Computed properties of CsLiMgS2 (C2/m)

CsLiMgS2 was derived from KLiMgO2 (C2/m; itself a constructed crystal) by replacing K by Cs, then replacing O by S.

HSE06: hybrid DFT (our DFT code), gave the structure
G0W0@HSE06: many-body GW (VASP), at the HSE06 geometry
r2SCAN: meta-GGA DFT (our DFT code), relaxed for itself

Computing times, on virtual CPUs of a shared AMD EPYC server
Method | k-points | One run
HSE06 (our DFT code) | 4×4×4 | 45 s on 2 CPUs
r2SCAN (our DFT code) | 7×7×7 | 1.7 min on 1 CPU
HISS (our DFT code) | 4×4×4 | 58 s on 2 CPUs
G0W0@HSE06 (VASP) | 3×3×3 | not given
evGW0@r2SCAN (VASP) | 3×3×3 | not given
One run is the wall time to compute the 10-atom cell from scratch, at fixed geometry with those k-points, plus any analysis of its bands, orbitals and charges, which differs between methods. Semilocal runs correct the energies, forces and stresses of HSE06 (our DFT code) and HISS (our DFT code) for a coarse k-mesh, and a single run's time leaves them out.

The G0W0@HSE06 gap is rough, as its basis and k-mesh aren't fully converged. The formation energy's elemental references include the S8 molecule. The HSE06 k-mesh is coarse, which can put its gap about 0.05 eV off.

Property | HSE06 | G0W0@HSE06 | r2SCAN
Band gap (eV) | 4.23 | 5.21 | 3.80
Formation energy (eV/atom) | −1.489 | n/a | −1.598
Volume per atom (Å³) | 25.17 | n/a | 25.16
Harmonic-mean electron mass (m_e) | n/a | n/a | 0.376

In HSE06 the gap is direct. The self-consistent evGW0@r2SCAN in the program VASP gives a band gap of 5.28 eV.

At 0 K, HSE06 finds no imaginary vibration at the zone centre.

The crystal is monoclinic (C2/m). Its primitive cell in extended XYZ format, in Å:
10
Lattice="0 -4.1401 0 -6.6913 2.0701 -0.0105 -1.56 2.0701 -9.0886" pbc="T T T"
Li -6.528 0 -4.029
Li -1.724 0 -5.07
S -2.317 -2.07 -3.97
S -5.934 2.07 -5.129
S -3.028 0 -7.244
S -5.224 0 -1.856
Mg -4.589 -2.07 -3.037
Mg -3.662 2.07 -6.062
Cs -6.696 0 -7.891
Cs -1.555 0 -1.208